Crystal record: Ta5Ga6 (Cmmm)

Ta5Ga6 was built from Ti5B6 (Cmmm; itself a constructed crystal) by replacing B by Ga, then replacing Ti by Ta.

Method
r2SCAN: meta-GGA DFT (VASP), gave the structure
PET-MAD-S 1.6: machine-learned potential, relaxed for itself
BEEF-vdW: plane-wave DFT (VASP), at the r2SCAN geometry

Computing times, on virtual CPUs of a shared Intel Xeon server
Method | k-points | One run
r2SCAN (VASP) | 8×11×8 | not given
r2SCAN (GPAW) | 8×11×8 | 14 min on 8 CPUs
BEEF-vdW (VASP) | 8×11×8 | not given
PET-MAD-S 1.6 | n/a | under 1 s on 1 CPU
One run is the wall time to compute the 11-atom cell from scratch, at fixed geometry with those k-points, plus any analysis of its bands, orbitals and charges, which differs between methods.

BEEF-vdW is a GGA with nonlocal correlation for dispersion forces, fitted with surface chemistry in mind. The density of states is a broadened average over interpolated bands, and can be 20% or more from the value at the Fermi level itself.

Structure
The crystal is orthorhombic (Cmmm). Its primitive cell in POSCAR format:
Ta5Ga6
1.0
4.4588 0 0
0 0 2.8503
2.2294 -13.9818 0
Ga Ta
6 5
Direct
0.2758 0 0.4484
0.7242 0 0.5516
0.0909 0.5 0.8181
0.9091 0.5 0.1819
0.4569 0.5 0.0863
0.5431 0.5 0.9137
0 0 0
0.3711 0 0.2579
0.6289 0 0.7421
0.1869 0.5 0.6261
0.8131 0.5 0.3739

Properties
Method | Formation energy (eV/atom) | Volume per atom (Å³) | Density of states within 0.4 eV of E_F (states/eV per atom)
r2SCAN | −0.130 | 16.15 | 0.40
PET-MAD-S 1.6 | −0.168 | 16.07 | n/a
BEEF-vdW | n/a | n/a | 0.45

It has no band gap in r2SCAN, and the states at the Fermi level are mainly Ta d.

Stability
At 0 K, PET-MAD-S 1.6 finds it unstable against strain.